Relaxed structures from a DFT study of an O vacancy in amorphous Ga-Zn oxide (Ga:Zn = 5:1)

They can include metastable forms and reference structures, such as a clean host or a free molecule. Learned potentials proposed many of the starting structures, and made any amorphous part.

A periodic cell (Ga60O101Zn12, charge +2), relaxed in HSE06:
173
Lattice="12.8269 0 0 0 12.8269 0 0 0 12.8269" pbc="T T T"
Ga 5.238 12.694 0.111
O 5.212 6.017 0.169
Ga 1.519 3.958 0.309
O 7.966 5.253 0.259
O 8.434 0.989 0.397
O 2.4 8.965 0.436
Ga 8.566 11.948 0.408
Ga 8.498 9.005 0.471
O 11.009 1.389 0.644
O 6.594 2.849 0.678
Ga 6.218 4.63 0.753
O 10.302 8.916 0.882
Ga 3.655 10.208 0.892
Ga 0.979 11.836 0.878
O 12.515 4.705 0.994
O 12.731 7.456 1.106
O 0.026 10.267 1.174
O 2.189 5.472 1.339
Ga 5.636 7.798 1.262
O 4.431 0.95 1.44
Ga 12.729 1.754 1.363
Ga 3.595 2.533 1.434
O 6.552 12.29 1.389
Ga 10.99 10.599 1.501
Ga 9.573 1.725 1.711
Ga 1.035 8.801 1.652
O 2.608 11.542 1.69
O 7.39 8.315 1.825
Ga 8.605 5.004 1.946
Zn 6.441 1.361 2.009
O 1.838 2.818 1.979
O 9.207 11.137 2.023
Ga 0.609 6.071 2.082
O 4.861 9.553 2.143
O 0.307 0.154 2.23
O 9.511 3.459 2.334
O 4.579 3.925 2.293
Ga 11.26 4.312 2.304
O 10.109 5.958 2.309
Ga 3.563 5.535 2.513
O 6.903 5.057 2.578
O 4.685 6.935 2.587
O 11.898 2.598 2.82
Zn 5.861 11.167 2.814
O 1.575 7.677 3.046
O 9.098 0.856 3.263
O 11.572 10.816 3.365
Zn 3.008 12.665 3.408
O 12.362 5.496 3.509
O 6.799 2.31 3.621
Ga 7.763 8.889 3.564
Ga 5.931 3.912 3.656
Ga 8.818 11.901 3.655
Ga 10.702 6.869 3.787
Zn 4.617 8.444 3.795
Ga 12.661 12.209 3.892
Zn 1.917 3.258 3.955
O 9.458 8.365 4.02
O 7.388 10.698 3.962
O 11.935 8.192 4.136
O 4.611 11.805 4.096
O 2.866 5.098 4.201
O 3.087 1.725 4.321
Ga 11.773 2.187 4.62
O 6.422 8.223 4.603
Ga 10.767 9.634 4.62
O 1.482 11.935 4.64
Ga 8.338 1.928 4.701
Ga 0.795 7.725 4.711
O 11.739 0.424 5.117
O 0.317 3.335 5.08
O 9.664 11.112 5.094
O 10.092 2.653 5.291
O 5.428 4.723 5.253
O 10.591 5.718 5.275
O 3.632 7.738 5.263
Ga 3.875 5.877 5.53
O 8.166 0.267 5.642
Ga 12.407 4.973 5.578
O 1.28 9.12 5.858
Ga 4.99 11.799 5.856
O 0.684 6.401 6
Ga 3.549 1.69 6.069
O 7.487 2.891 6.102
Ga 6.91 7.946 6.328
Ga 8.151 10.976 6.27
O 5.071 0.723 6.426
O 7.579 6.192 6.379
Ga 1.927 11.878 6.41
Zn 10.152 0.032 6.466
Ga 3.079 8.994 6.489
O 11.187 9.458 6.474
O 3.489 10.795 6.488
Ga 6.798 4.483 6.59
Ga 9.399 5.893 6.626
O 8.355 9.05 6.695
O 6.363 11.001 6.783
Zn 6.903 1.183 6.955
O 2.331 0.679 7.098
Ga 10.205 3.052 7.116
Ga 0.041 9.616 7.136
O 11.839 4.03 7.239
O 3.215 3.004 7.342
O 4.006 5.933 7.369
O 5.598 8.476 7.491
Ga 9.918 8.699 7.631
O 9.102 4.391 7.658
O 0.817 11.178 7.712
O 9.235 11.513 7.671
Zn 1.183 7.05 7.836
O 10.045 1.443 7.938
O 10.088 6.927 7.937
O 2.812 8.177 8.092
O 6 4.247 8.242
Ga 4.105 4.31 8.205
Ga 5.877 10.188 8.463
O 12.791 8.491 8.552
Ga 2.409 1.661 8.722
Ga 4.472 7.535 8.661
O 7.222 0.849 8.787
Ga 12.8 4.052 8.838
O 1.185 5.453 8.827
Zn 9.938 5.337 9.237
O 4.803 11.583 9.206
Ga 8.943 0.979 9.377
O 10.092 9.348 9.363
Ga 8.991 10.88 9.376
O 0.991 2.662 9.501
O 7.36 10.111 9.538
Zn 5.528 0.505 9.629
Ga 1.071 11.453 9.595
O 4.003 1.771 9.731
O 1.648 0.307 9.871
Ga 6.575 4.954 9.871
O 5.445 6.483 9.938
O 4.884 9.086 9.879
Ga 11.838 9.238 9.928
O 3.554 4.456 9.969
O 11.474 4.532 10.002
O 12.159 11.064 10.064
O 8.267 5.519 10.192
Ga 2.083 5.5 10.41
O 2.178 10.261 10.442
O 9.531 12.305 10.356
Ga 3.968 10.592 10.497
O 11.532 1.187 10.74
O 8.783 2.166 10.837
Ga 0.563 1.37 10.999
Ga 4.282 3.064 10.997
O 2.87 7.08 10.953
O 6.082 3.607 11.054
Zn 6.757 9.225 11.172
Ga 11.341 12.213 11.327
O 12.544 8.51 11.412
Zn 1.702 8.613 11.437
Ga 4.635 7.024 11.54
O 5.962 0.821 11.57
O 0.883 4.961 11.654
Ga 10.406 2.195 11.818
Ga 8.781 6.23 11.796
Ga 7.242 2.139 11.913
Ga 11.787 4.883 11.858
O 10.647 6.446 11.912
O 8.135 7.92 11.873
O 0.361 12.517 12.144
O 4.33 11.216 12.269
O 5.27 8.523 12.427
O 10.426 3.847 12.455
O 7.791 10.482 12.474
O 0.641 2.358 12.576
O 3.338 3.267 12.562
Ga 11.444 7.86 12.734
O 10.474 11.548 12.777

A periodic cell (Ga60O101Zn12, charge +2), relaxed in r2SCAN:
173
Lattice="12.8269 0 0 0 12.8269 0 0 0 12.8269" pbc="T T T"
O 8.686 1.065 0.1
O 4.823 5.599 0.098
Ga 5.347 12.707 0.059
Ga 1.516 3.951 0.258
O 7.872 5.46 0.272
Ga 8.625 11.983 0.33
Ga 8.552 9.049 0.416
O 2.45 8.98 0.453
O 6.76 2.851 0.632
O 11.094 1.351 0.734
Ga 6.203 4.607 0.704
O 10.333 8.906 0.892
Ga 3.629 10.296 0.915
Ga 0.969 11.877 0.877
O 12.405 4.68 1.016
O 12.759 7.447 1.092
O 0.058 10.276 1.155
O 2.135 5.435 1.326
Ga 5.701 8.056 1.331
O 6.715 12.41 1.336
O 4.506 0.946 1.392
Ga 12.787 1.821 1.431
Ga 3.557 2.476 1.426
Ga 11.02 10.597 1.491
Ga 1.052 8.798 1.649
Ga 9.612 1.797 1.687
O 2.611 11.622 1.694
O 7.469 8.408 1.832
Ga 8.559 5.085 1.936
Zn 6.438 1.449 2.006
O 1.79 2.781 1.97
O 9.262 11.215 1.992
Ga 0.579 6.057 2.101
O 4.906 9.658 2.137
O 0.347 0.182 2.257
O 9.459 3.515 2.332
O 4.56 3.861 2.268
Ga 3.644 5.554 2.329
Ga 11.208 4.352 2.411
O 10.056 5.996 2.434
O 6.838 5.057 2.546
O 4.716 7.013 2.471
Zn 5.934 11.298 2.764
O 11.867 2.628 2.866
O 1.576 7.672 3.045
O 9.012 0.915 3.179
O 11.622 10.805 3.361
Zn 3.003 12.711 3.411
O 12.35 5.504 3.555
Ga 7.806 8.939 3.597
Ga 8.827 11.956 3.628
O 6.743 2.326 3.651
Ga 5.885 3.931 3.661
Zn 4.668 8.436 3.809
Zn 1.954 3.345 3.931
O 7.399 10.745 3.94
Ga 12.698 12.209 3.893
Ga 10.655 6.86 3.953
O 4.651 11.881 4.034
O 2.936 5.143 4.082
O 9.478 8.414 4.088
O 11.933 8.171 4.235
O 3.094 1.77 4.276
O 6.466 8.205 4.61
Ga 10.809 9.678 4.642
O 1.527 11.938 4.631
Ga 8.339 1.977 4.665
Ga 11.838 2.2 4.654
Ga 0.825 7.723 4.725
O 11.78 0.425 5.123
O 0.384 3.357 5.096
O 9.682 11.18 5.078
O 3.636 7.759 5.236
O 10.117 2.65 5.253
O 5.443 4.784 5.254
O 10.583 5.676 5.422
Ga 3.848 5.892 5.499
O 8.147 0.303 5.589
Ga 12.423 4.98 5.63
Ga 5.007 11.845 5.807
O 1.312 9.137 5.854
Ga 3.526 1.732 6.04
O 0.769 6.379 6.005
O 7.53 2.953 6.089
Ga 8.148 11.055 6.262
Zn 10.212 0.013 6.417
O 5.056 0.77 6.398
Ga 6.967 7.942 6.359
O 3.533 10.813 6.448
Ga 1.964 11.884 6.407
O 7.672 6.205 6.543
Ga 3.113 9.009 6.487
O 11.217 9.635 6.496
Ga 6.809 4.536 6.587
O 8.357 9.133 6.688
O 6.356 11.044 6.759
Zn 6.886 1.243 6.889
Ga 9.516 5.861 6.963
O 2.323 0.706 7.069
Ga 10.226 3.032 7.069
Ga 0.082 9.64 7.144
O 11.858 3.992 7.243
O 3.165 3.042 7.309
O 3.951 5.96 7.348
O 5.603 8.485 7.484
Ga 9.942 8.762 7.586
O 0.885 11.188 7.725
O 9.196 11.615 7.69
O 9.133 4.274 7.833
Zn 1.202 7.062 7.842
O 10.108 1.406 7.88
O 10.306 7.072 7.957
O 2.826 8.221 8.108
Ga 4.059 4.338 8.182
O 5.959 4.251 8.219
Ga 5.869 10.222 8.429
O 0.04 8.522 8.564
O 7.201 0.862 8.708
Ga 2.389 1.671 8.704
Ga 4.473 7.577 8.702
Ga 12.738 4.046 8.878
O 1.086 5.48 8.856
Ga 8.944 0.903 9.246
O 4.774 11.609 9.178
O 10.094 9.4 9.345
Ga 8.981 10.888 9.38
O 0.999 2.68 9.516
O 7.344 10.132 9.515
Zn 5.516 0.532 9.557
Ga 1.102 11.45 9.607
O 4.003 1.79 9.687
Zn 9.546 4.084 9.794
O 1.645 0.321 9.862
Ga 6.494 4.961 9.856
O 4.916 9.113 9.892
Ga 11.828 9.203 9.907
O 3.51 4.481 9.962
O 5.417 6.492 9.968
O 12.182 11.04 10.03
O 11.419 4.261 10.111
O 8.211 5.415 10.219
Ga 2.016 5.519 10.418
O 9.487 12.326 10.372
O 2.202 10.28 10.502
Ga 3.992 10.611 10.503
O 8.795 2.299 10.581
O 11.502 1.144 10.751
Ga 0.541 1.395 10.989
Ga 4.23 3.075 10.977
O 6.048 3.572 11.019
O 2.84 7.09 10.956
Zn 6.757 9.17 11.108
Ga 11.389 12.166 11.295
O 12.538 8.494 11.408
Zn 1.694 8.623 11.45
O 6.055 0.795 11.49
Ga 4.569 6.856 11.625
O 0.822 4.98 11.67
Ga 8.787 6.274 11.727
Ga 7.273 2.179 11.79
O 8.251 8.001 11.767
Ga 10.313 2.001 11.898
Ga 11.703 4.75 11.941
O 10.636 6.36 11.994
O 0.389 12.513 12.117
O 4.422 11.199 12.285
O 10.227 3.73 12.401
O 5.39 8.323 12.403
O 3.257 3.142 12.531
O 7.77 10.512 12.458
O 0.571 2.395 12.559
Ga 11.449 7.813 12.728
O 10.504 11.489 12.721

A periodic cell (Ga60O101Zn12, charge +2), relaxed in HSE06:
173
Lattice="12.8269 0 0 0 12.8269 0 0 0 12.8269" pbc="T T T"
O 8.69 1.063 0.117
O 4.841 5.588 0.071
Ga 5.351 12.707 0.056
Ga 1.51 3.95 0.264
O 7.888 5.469 0.277
Ga 8.632 11.985 0.335
Ga 8.555 9.052 0.416
O 2.438 9.004 0.455
O 6.764 2.867 0.614
O 11.093 1.363 0.744
Ga 6.219 4.623 0.699
O 10.337 8.914 0.879
Ga 3.62 10.312 0.915
Ga 0.963 11.881 0.889
O 12.405 4.683 1.011
O 12.763 7.45 1.081
O 0.057 10.284 1.182
O 2.131 5.431 1.338
Ga 5.696 8.073 1.322
O 6.702 12.412 1.34
O 4.514 0.97 1.363
Ga 12.785 1.822 1.436
Ga 3.56 2.49 1.411
Ga 11.018 10.598 1.493
Ga 1.047 8.799 1.647
Ga 9.613 1.792 1.697
O 2.61 11.638 1.69
O 7.461 8.425 1.827
Ga 8.566 5.079 1.934
Zn 6.434 1.464 1.988
O 1.8 2.78 1.971
O 9.268 11.224 1.992
Ga 0.573 6.062 2.094
O 4.896 9.661 2.126
O 0.341 0.185 2.265
O 9.472 3.516 2.312
O 4.558 3.864 2.272
Ga 3.639 5.551 2.337
Ga 11.215 4.356 2.406
O 4.714 7.011 2.446
O 6.846 5.053 2.535
O 10.052 5.988 2.451
Zn 5.927 11.296 2.769
O 11.871 2.637 2.866
O 1.555 7.679 3.046
O 9.016 0.914 3.189
O 11.61 10.81 3.367
Zn 2.989 12.698 3.439
O 12.348 5.511 3.546
O 6.757 2.339 3.638
Ga 7.808 8.942 3.592
Ga 8.829 11.955 3.627
Ga 5.892 3.935 3.65
Zn 4.684 8.413 3.803
Zn 1.956 3.335 3.936
O 7.403 10.744 3.927
Ga 12.686 12.211 3.897
Ga 10.652 6.856 3.959
O 4.644 11.87 4.046
O 2.943 5.144 4.084
O 9.477 8.414 4.08
O 11.92 8.169 4.241
O 3.079 1.757 4.306
O 6.479 8.203 4.608
Ga 10.8 9.676 4.64
O 1.505 11.933 4.65
Ga 8.334 1.975 4.672
Ga 11.828 2.205 4.65
Ga 0.807 7.719 4.723
O 11.773 0.435 5.117
O 0.369 3.363 5.087
O 9.67 11.175 5.076
O 5.452 4.794 5.237
O 3.648 7.76 5.237
O 10.112 2.65 5.261
O 10.59 5.677 5.429
Ga 3.854 5.894 5.493
O 8.15 0.305 5.593
Ga 12.42 4.978 5.635
Ga 5.001 11.835 5.815
O 1.303 9.123 5.858
O 0.758 6.379 6.001
Ga 3.523 1.717 6.06
O 7.519 2.956 6.085
Ga 8.149 11.049 6.262
Zn 10.2 0.02 6.421
O 5.055 0.757 6.397
Ga 6.979 7.936 6.355
O 3.521 10.805 6.446
Ga 1.958 11.882 6.418
O 7.676 6.198 6.534
Ga 3.1 9.003 6.48
O 11.216 9.634 6.489
Ga 6.801 4.538 6.576
O 8.361 9.13 6.68
O 6.356 11.033 6.753
Zn 6.884 1.242 6.892
Ga 9.515 5.855 6.964
O 2.327 0.693 7.091
Ga 10.237 3.03 7.074
Ga 0.076 9.64 7.14
O 11.87 3.981 7.244
O 3.178 3.023 7.33
O 3.945 5.949 7.333
O 5.63 8.476 7.491
Ga 9.942 8.768 7.581
O 0.879 11.181 7.729
O 9.193 11.608 7.684
O 9.151 4.272 7.835
Zn 1.198 7.055 7.842
O 10.104 1.411 7.888
O 10.284 7.078 7.951
O 2.839 8.207 8.096
Ga 4.055 4.341 8.178
O 5.954 4.268 8.209
Ga 5.883 10.216 8.431
O 0.033 8.523 8.554
O 7.204 0.867 8.711
Ga 2.385 1.666 8.721
Ga 4.486 7.583 8.694
Ga 12.742 4.045 8.882
O 1.086 5.48 8.867
O 4.794 11.599 9.184
Ga 8.943 0.907 9.253
O 10.105 9.41 9.332
Ga 8.988 10.891 9.373
O 0.99 2.672 9.518
O 7.357 10.129 9.511
Zn 5.519 0.531 9.567
Ga 1.101 11.449 9.609
O 3.988 1.776 9.714
Zn 9.548 4.086 9.805
Ga 6.489 4.961 9.85
O 1.626 0.32 9.869
O 4.923 9.114 9.886
Ga 11.831 9.202 9.902
O 3.503 4.48 9.953
O 5.406 6.487 9.958
O 12.19 11.034 10.045
O 11.424 4.279 10.103
O 8.201 5.41 10.23
Ga 2.016 5.517 10.424
O 9.494 12.325 10.36
O 2.213 10.282 10.488
Ga 4.002 10.608 10.5
O 8.792 2.293 10.592
O 11.5 1.14 10.772
Ga 0.534 1.394 10.997
Ga 4.223 3.084 10.974
O 6.041 3.561 10.993
O 2.835 7.081 10.973
Zn 6.773 9.167 11.104
Ga 11.398 12.164 11.303
O 12.534 8.496 11.402
Zn 1.697 8.629 11.449
O 6.071 0.787 11.495
Ga 4.57 6.853 11.618
O 0.824 4.969 11.672
Ga 8.792 6.277 11.725
Ga 7.265 2.184 11.78
O 8.261 8.002 11.772
Ga 10.307 1.996 11.911
Ga 11.705 4.754 11.932
O 10.639 6.364 11.994
O 0.389 12.509 12.127
O 4.419 11.203 12.284
O 10.235 3.731 12.378
O 5.397 8.312 12.394
O 3.252 3.157 12.526
O 7.785 10.517 12.463
O 0.581 2.384 12.572
Ga 11.452 7.816 12.723
O 10.509 11.501 12.729

A periodic cell (Ga60O101Zn12, charge +2), relaxed in r2SCAN:
173
Lattice="12.8269 0 0 0 12.8269 0 0 0 12.8269" pbc="T T T"
O 5.138 5.671 0.114
Ga 4.955 12.731 0.187
Ga 1.877 3.89 0.341
O 2.548 8.849 0.319
O 7.866 5.92 0.479
Ga 8.347 8.956 0.48
O 12.661 10.262 0.51
Ga 5.2 3.904 0.557
Ga 7.984 11.979 0.573
O 11.1 1.378 0.705
O 6.748 2.892 0.659
Ga 4.256 9.447 0.735
O 10.185 8.932 0.768
O 12.207 4.81 0.917
Ga 1.921 12.24 1.112
O 12.775 7.741 1.168
O 3.525 0.493 1.31
Ga 0.032 1.924 1.344
Ga 6.196 6.773 1.349
Ga 10.898 10.6 1.288
O 2.096 5.473 1.411
O 6.366 12.63 1.447
Ga 1.127 9.242 1.458
Ga 8.396 4.962 1.948
Ga 0.443 6.171 1.936
O 7.408 8.256 1.916
O 9.191 11.346 1.869
O 1.734 2.894 2.047
O 9.477 3.474 1.999
O 0.658 0.34 2.109
Zn 7.03 1.644 2.09
Ga 10.235 1.711 2.267
O 4.595 3.42 2.316
O 1.941 10.762 2.272
Ga 11.118 4.47 2.411
O 4.682 9.89 2.438
Ga 3.35 1.997 2.472
O 4.683 7.04 2.474
O 9.868 5.903 2.644
O 6.737 5.292 2.658
Ga 3.086 6.289 2.734
O 11.831 2.764 2.794
Zn 5.728 11.432 2.93
O 11.647 10.625 3.044
O 8.694 0.986 3.058
O 1.672 7.534 3.058
Ga 12.59 12.181 3.403
O 12.347 5.583 3.462
Ga 7.79 8.982 3.583
Ga 8.847 12.011 3.573
O 11.194 0.538 3.674
Ga 5.787 4.061 3.653
O 6.826 2.571 3.77
Zn 4.86 8.492 3.76
O 7.369 10.816 3.799
Zn 1.711 3.665 3.993
Ga 10.602 6.878 4.009
Zn 2.796 11.228 4.014
O 4.463 12.319 4.049
O 9.477 8.464 4.089
O 2.964 5.183 4.236
O 3.011 2.137 4.286
O 11.931 8.148 4.261
Ga 10.832 9.721 4.533
Ga 0.788 7.568 4.693
O 6.545 8.254 4.701
O 1.027 11.916 4.713
Ga 8.278 1.986 4.8
Ga 11.776 1.985 4.755
O 9.704 11.22 4.967
O 0.187 3.352 5.108
O 3.822 7.701 5.212
O 10.064 2.623 5.267
O 5.491 4.766 5.362
O 10.576 5.716 5.521
O 7.954 0.311 5.586
Ga 3.98 5.909 5.614
Ga 12.32 4.939 5.796
O 1.376 8.99 5.761
O 3.623 10.617 5.829
Ga 4.943 11.93 5.79
Ga 3.493 1.8 5.993
O 0.741 6.286 6.048
Ga 8.229 11.279 6.211
O 12.089 0.788 6.26
O 7.655 2.958 6.326
Ga 7.039 8.054 6.436
Ga 3.172 8.963 6.396
O 11.275 9.762 6.392
Ga 0.826 12.658 6.371
O 4.951 0.823 6.484
O 7.691 6.293 6.625
Ga 6.893 4.58 6.681
O 8.373 9.32 6.721
O 6.391 11.19 6.708
O 2.203 0.835 6.953
Zn 6.775 1.267 6.952
Ga 0.172 9.667 6.964
Zn 10.564 0.087 7.085
Ga 10.047 3.125 7.069
Ga 9.531 6.023 7.074
O 3.172 3.117 7.28
O 11.756 4.012 7.389
O 4.033 5.997 7.461
Ga 9.994 8.994 7.547
O 0.784 11.277 7.616
O 5.732 8.582 7.663
O 9.29 11.696 7.708
Zn 1.264 7.063 7.84
O 9.14 4.449 7.949
O 10.303 7.296 7.995
O 9.952 1.655 8.131
O 2.926 8.261 8.069
Ga 4.154 4.328 8.187
O 6.034 4.243 8.303
Ga 6.065 10.351 8.342
O 0.118 8.567 8.408
Ga 2.318 1.733 8.608
O 7.014 0.865 8.778
Ga 4.534 7.611 8.786
Ga 12.67 4.055 8.992
O 0.963 5.544 8.975
O 4.8 11.452 9.195
O 10.249 9.629 9.304
Ga 8.688 1.178 9.374
Ga 1.253 11.397 9.435
O 0.972 2.698 9.539
O 7.442 10.306 9.535
Ga 9.102 11.073 9.465
Zn 5.387 0.419 9.649
O 3.932 1.712 9.575
O 1.627 0.314 9.704
Ga 11.95 9.141 9.824
Zn 9.538 4.072 9.887
O 3.507 4.393 9.923
Ga 6.523 4.92 9.988
O 5.477 6.455 10.024
O 4.975 8.932 10.259
O 2.304 10.173 10.316
O 12.525 10.846 10.251
O 11.413 4.185 10.385
O 8.231 5.397 10.397
Ga 2.108 5.507 10.393
O 9.305 12.606 10.402
Ga 4.053 10.502 10.587
O 8.631 2.495 10.685
Ga 4.22 2.929 10.866
O 2.946 7.076 10.867
O 11.86 0.568 11.047
Ga 0.661 1.357 10.994
O 5.976 3.515 11.073
Zn 6.788 9.244 11.052
O 12.591 8.178 11.235
Zn 1.728 8.586 11.355
O 5.68 0.893 11.643
Ga 4.651 6.972 11.638
O 8.249 8.123 11.663
O 1.056 5 11.785
Ga 8.785 6.405 11.8
Ga 7.224 2.095 11.867
Ga 11.997 5.023 11.913
Ga 12.452 11.625 11.931
Ga 10.252 0.527 12
O 10.656 6.382 12.077
O 1.271 12.454 12.264
O 4.383 11.042 12.405
O 0.789 2.437 12.53
O 10.674 11.594 12.547
O 3.594 3.262 12.574
O 7.482 10.443 12.614
Ga 11.487 7.962 12.71
O 8.48 0.797 12.761
O 5.429 8.193 12.81

A periodic cell (Ga60O101Zn12, charge +2), relaxed in HSE06:
173
Lattice="12.8269 0 0 0 12.8269 0 0 0 12.8269" pbc="T T T"
O 5.156 5.658 0.103
Ga 4.955 12.728 0.186
Ga 1.87 3.889 0.35
O 2.542 8.876 0.306
O 7.881 5.925 0.482
Ga 8.344 8.948 0.478
O 12.648 10.291 0.506
O 6.731 2.879 0.649
Ga 5.194 3.899 0.565
Ga 7.976 11.974 0.566
O 11.089 1.368 0.717
Ga 4.254 9.445 0.726
O 10.184 8.941 0.757
O 12.202 4.846 0.915
Ga 1.918 12.258 1.11
O 12.785 7.769 1.172
O 3.527 0.496 1.308
Ga 0.021 1.921 1.346
Ga 6.194 6.762 1.345
Ga 10.888 10.608 1.28
O 2.085 5.465 1.421
Ga 1.118 9.283 1.419
O 6.364 12.622 1.442
Ga 8.407 4.97 1.948
Ga 0.448 6.198 1.948
O 7.41 8.249 1.912
O 9.189 11.356 1.855
O 1.742 2.887 2.05
O 9.483 3.481 1.993
O 0.653 0.343 2.108
Zn 7.05 1.644 2.083
Ga 10.241 1.725 2.278
O 4.604 3.408 2.323
O 1.938 10.774 2.259
Ga 11.123 4.481 2.401
O 4.676 9.864 2.431
Ga 3.35 1.999 2.474
O 4.683 6.995 2.483
O 6.745 5.279 2.643
O 9.866 5.898 2.661
Ga 3.08 6.262 2.748
O 11.833 2.779 2.78
Zn 5.721 11.408 2.916
O 11.632 10.644 3.04
O 8.708 0.983 3.064
O 1.668 7.489 3.081
Ga 12.588 12.188 3.403
O 12.332 5.601 3.456
Ga 5.806 4.057 3.647
Ga 7.798 8.973 3.579
Ga 8.834 12.001 3.56
O 11.216 0.562 3.681
Zn 4.874 8.458 3.748
O 6.846 2.573 3.764
O 7.37 10.803 3.77
Zn 1.715 3.646 4.003
Ga 10.613 6.874 4.013
Zn 2.786 11.226 4.022
O 9.484 8.461 4.08
O 4.465 12.283 4.052
O 2.97 5.164 4.25
O 3.016 2.119 4.291
O 11.931 8.152 4.266
Ga 10.828 9.722 4.525
Ga 0.779 7.56 4.701
O 6.559 8.254 4.703
O 1.019 11.921 4.715
Ga 8.278 1.981 4.808
Ga 11.773 1.989 4.773
O 9.69 11.214 4.95
O 0.17 3.362 5.101
O 3.83 7.694 5.214
O 10.061 2.619 5.283
O 5.506 4.771 5.348
O 10.579 5.721 5.532
O 7.949 0.309 5.585
Ga 3.992 5.904 5.608
Ga 12.313 4.94 5.81
O 1.374 8.973 5.776
O 3.615 10.608 5.849
Ga 4.939 11.911 5.789
Ga 3.49 1.788 6.001
O 0.727 6.284 6.055
Ga 8.239 11.286 6.211
O 12.097 0.79 6.268
O 7.644 2.959 6.325
Ga 7.051 8.056 6.434
Ga 3.172 8.948 6.394
O 11.277 9.766 6.383
Ga 0.827 12.658 6.374
O 4.943 0.804 6.472
O 7.691 6.292 6.624
Ga 6.89 4.582 6.678
O 8.379 9.325 6.719
O 6.398 11.183 6.697
Zn 6.765 1.262 6.946
O 2.191 0.843 6.961
Ga 0.169 9.67 6.962
Zn 10.576 0.11 7.119
Ga 10.053 3.131 7.077
Ga 9.527 6.028 7.075
O 3.192 3.098 7.294
O 11.763 4.005 7.398
O 4.04 5.987 7.447
Ga 9.999 9.005 7.542
O 0.78 11.278 7.616
O 5.754 8.581 7.671
O 9.302 11.697 7.7
Zn 1.253 7.064 7.846
O 9.15 4.455 7.948
O 10.286 7.308 7.989
O 9.942 1.669 8.142
O 2.943 8.242 8.066
Ga 4.155 4.332 8.184
O 6.033 4.256 8.3
Ga 6.081 10.355 8.333
O 0.112 8.577 8.408
Ga 2.314 1.736 8.617
O 7.011 0.861 8.773
Ga 4.552 7.614 8.784
Ga 12.668 4.06 9.005
O 0.958 5.548 8.991
O 4.824 11.442 9.202
O 10.259 9.643 9.294
Ga 8.676 1.181 9.378
Ga 1.256 11.404 9.433
O 0.963 2.698 9.542
O 7.457 10.309 9.521
Ga 9.109 11.081 9.456
O 3.912 1.704 9.604
O 1.608 0.321 9.703
Zn 5.383 0.424 9.654
Ga 11.953 9.155 9.825
Zn 9.532 4.072 9.893
O 3.498 4.393 9.914
Ga 6.52 4.918 9.989
O 5.466 6.448 10.021
O 4.983 8.924 10.269
O 2.317 10.183 10.299
O 12.535 10.855 10.253
O 11.411 4.196 10.391
O 8.223 5.395 10.407
Ga 2.107 5.505 10.402
O 9.31 12.612 10.389
Ga 4.065 10.496 10.582
O 8.609 2.495 10.681
Ga 4.211 2.943 10.866
O 2.943 7.063 10.891
Ga 0.653 1.363 10.998
Zn 6.81 9.249 11.035
O 11.853 0.579 11.06
O 5.967 3.509 11.059
O 12.586 8.205 11.241
Zn 1.737 8.592 11.339
O 5.685 0.88 11.645
Ga 4.652 6.965 11.639
O 8.249 8.117 11.666
O 1.055 4.992 11.786
Ga 8.789 6.405 11.8
Ga 7.21 2.09 11.863
Ga 11.999 5.033 11.915
Ga 12.445 11.643 11.924
Ga 10.244 0.525 12.008
O 10.662 6.395 12.069
O 1.264 12.465 12.267
O 4.389 11.039 12.399
O 0.78 2.439 12.541
O 10.669 11.598 12.539
O 3.589 3.274 12.574
O 7.487 10.434 12.613
O 8.469 0.787 12.746
Ga 11.491 7.966 12.715
O 5.412 8.175 12.824
